Relaxed structures: AgCdAlTe3

Biaxial strain was applied to AgCdAlTe3 in the (001) plane. Positive strain is tensile. Indices refer to the conventional cell of the ordered crystal (Cm). The atoms and the rest of the lattice relaxed, so that the only stress is the imposed one.

AgCdAlTe3 (Cm), relaxed in PBEsol (VASP):
{"group": "Cm", "cell": {"a": 14.759, "b": 4.435, "c": 6.374, "beta": 115.55}, "sites": [["Ag", "2a", 0.0002, 0, 0.9996], ["Al", "2a", 0.1601, 0.5, 0.6395], ["Cd", "2a", 0.3288, 0, 0.323], ["Te", "2a", 0.0015, 0.5, 0.248], ["Te", "2a", 0.1596, 0, 0.8824], ["Te", "2a", 0.3268, 0.5, 0.5892]]}

AgCdAlTe3 (Cm), -0.8% biaxial strain in the (001) plane, relaxed in HSE06 (VASP):
{"group": "Cm", "cell": {"a": 14.807, "b": 4.417, "c": 6.533, "beta": 115.61}, "sites": [["Ag", "2a", 0.4998, 0.5, 0.9976], ["Al", "2a", 0.1601, 0.5, 0.6393], ["Cd", "2a", 0.328, 0, 0.3219], ["Te", "2a", 0.0031, 0.5, 0.2573], ["Te", "2a", 0.1614, 0, 0.879], ["Te", "2a", 0.3246, 0.5, 0.5866]]}

AgCdAlTe3 (Cm), -0.8% biaxial strain in the (001) plane, relaxed in PBEsol (VASP):
{"group": "Cm", "cell": {"a": 14.641, "b": 4.4, "c": 6.43, "beta": 115.48}, "sites": [["Ag", "2a", 0.4997, 0.5, 0.9989], ["Al", "2a", 0.16, 0.5, 0.6396], ["Cd", "2a", 0.328, 0, 0.3219], ["Te", "2a", 0.0019, 0.5, 0.2493], ["Te", "2a", 0.1598, 0, 0.8825], ["Te", "2a", 0.3275, 0.5, 0.5896]]}

AgCdAlTe3 (Cm), -0.8% biaxial strain in the (001) plane, relaxed in r2SCAN (VASP):
{"group": "Cm", "cell": {"a": 14.786, "b": 4.417, "c": 6.52, "beta": 115.62}, "sites": [["Ag", "2a", 0.0001, 0, 0.0023], ["Al", "2a", 0.34, 0, 0.3606], ["Cd", "2a", 0.1719, 0.5, 0.6782], ["Te", "2a", 0.1747, 0, 0.4121], ["Te", "2a", 0.3392, 0.5, 0.1204], ["Te", "2a", 0.497, 0, 0.7447]]}

AgCdAlTe3 (Cm), +0.8% biaxial strain in the (001) plane, relaxed in HSE06 (VASP):
{"group": "Cm", "cell": {"a": 14.952, "b": 4.488, "c": 6.43, "beta": 115.01}, "sites": [["Ag", "2a", 0.0009, 0, 0.0029], ["Al", "2a", 0.1602, 0.5, 0.6817], ["Cd", "2a", 0.3295, 0, 0.3347], ["Te", "2a", 0.0021, 0.5, 0.7491], ["Te", "2a", 0.1612, 0, 0.4434], ["Te", "2a", 0.3231, 0.5, 0.0604]]}

AgCdAlTe3 (Cm), +0.8% biaxial strain in the (001) plane, relaxed in PBEsol (VASP):
{"group": "Cm", "cell": {"a": 14.78, "b": 4.471, "c": 6.318, "beta": 114.82}, "sites": [["Ag", "2a", 0.0007, 0, 0.0013], ["Al", "2a", 0.1602, 0.5, 0.6811], ["Cd", "2a", 0.3296, 0, 0.335], ["Te", "2a", 0.001, 0.5, 0.7552], ["Te", "2a", 0.1594, 0, 0.4363], ["Te", "2a", 0.3261, 0.5, 0.0633]]}

AgCdAlTe3 (Cm), +0.8% biaxial strain in the (001) plane, relaxed in r2SCAN (VASP):
{"group": "Cm", "cell": {"a": 14.926, "b": 4.488, "c": 6.412, "beta": 114.95}, "sites": [["Ag", "2a", 0.0009, 0, 0.0032], ["Al", "2a", 0.1601, 0.5, 0.6813], ["Cd", "2a", 0.3297, 0, 0.335], ["Te", "2a", 0.002, 0.5, 0.751], ["Te", "2a", 0.1606, 0, 0.4414], ["Te", "2a", 0.3237, 0.5, 0.0604]]}

AgCdAlTe3 (Cm), +1.6% biaxial strain in the (001) plane, relaxed in HSE06 (VASP):
{"group": "Cm", "cell": {"a": 14.971, "b": 4.524, "c": 6.378, "beta": 114.25}, "sites": [["Ag", "2a", 0.0014, 0, 0.0033], ["Al", "2a", 0.1603, 0.5, 0.6821], ["Cd", "2a", 0.3301, 0, 0.3348], ["Te", "2a", 0.0017, 0.5, 0.7492], ["Te", "2a", 0.1612, 0, 0.4434], ["Te", "2a", 0.3223, 0.5, 0.0594]]}

AgCdAlTe3 (Cm), +1.6% biaxial strain in the (001) plane, relaxed in PBEsol (VASP):
{"group": "Cm", "cell": {"a": 14.798, "b": 4.506, "c": 6.262, "beta": 114.03}, "sites": [["Ag", "2a", 0.0012, 0, 0.0017], ["Al", "2a", 0.1603, 0.5, 0.6814], ["Cd", "2a", 0.3303, 0, 0.3353], ["Te", "2a", 0.0005, 0.5, 0.7555], ["Te", "2a", 0.1592, 0, 0.4361], ["Te", "2a", 0.3254, 0.5, 0.0622]]}

AgCdAlTe3 (Cm), +1.6% biaxial strain in the (001) plane, relaxed in r2SCAN (VASP):
{"group": "Cm", "cell": {"a": 14.944, "b": 4.524, "c": 6.357, "beta": 114.18}, "sites": [["Ag", "2a", 0.0014, 0, 0.0036], ["Al", "2a", 0.1602, 0.5, 0.6817], ["Cd", "2a", 0.3304, 0, 0.3352], ["Te", "2a", 0.0015, 0.5, 0.7512], ["Te", "2a", 0.1605, 0, 0.4412], ["Te", "2a", 0.323, 0.5, 0.0593]]}

AgCdAlTe3 (Cm), +1.6% biaxial strain in the (001) plane, other dimensions held, relaxed in HSE06 (VASP):
{"group": "Cm", "cell": {"a": 15.03, "b": 4.524, "c": 6.501, "beta": 114.97}, "sites": [["Ag", "2a", 0.001, 0, 0.0017], ["Al", "2a", 0.1604, 0.5, 0.6825], ["Cd", "2a", 0.3296, 0, 0.3342], ["Te", "2a", 0.0021, 0.5, 0.7482], ["Te", "2a", 0.1613, 0, 0.4449], ["Te", "2a", 0.3226, 0.5, 0.0607]]}

AgCdAlTe3 (Cm), +1.6% biaxial strain in the (001) plane, other dimensions held, relaxed in PBEsol (VASP):
{"group": "Cm", "cell": {"a": 14.859, "b": 4.506, "c": 6.393, "beta": 114.81}, "sites": [["Ag", "2a", 0.0008, 0, 0.0003], ["Al", "2a", 0.1604, 0.5, 0.6817], ["Cd", "2a", 0.3297, 0, 0.3349], ["Te", "2a", 0.001, 0.5, 0.7549], ["Te", "2a", 0.1592, 0, 0.4369], ["Te", "2a", 0.3258, 0.5, 0.0635]]}

AgCdAlTe3 (Cm), +1.6% biaxial strain in the (001) plane, other dimensions held, relaxed in r2SCAN (VASP):
{"group": "Cm", "cell": {"a": 15.006, "b": 4.524, "c": 6.485, "beta": 114.93}, "sites": [["Ag", "2a", 0.001, 0, 0.002], ["Al", "2a", 0.1603, 0.5, 0.6821], ["Cd", "2a", 0.3298, 0, 0.3347], ["Te", "2a", 0.002, 0.5, 0.7503], ["Te", "2a", 0.1605, 0, 0.4425], ["Te", "2a", 0.3234, 0.5, 0.0606]]}
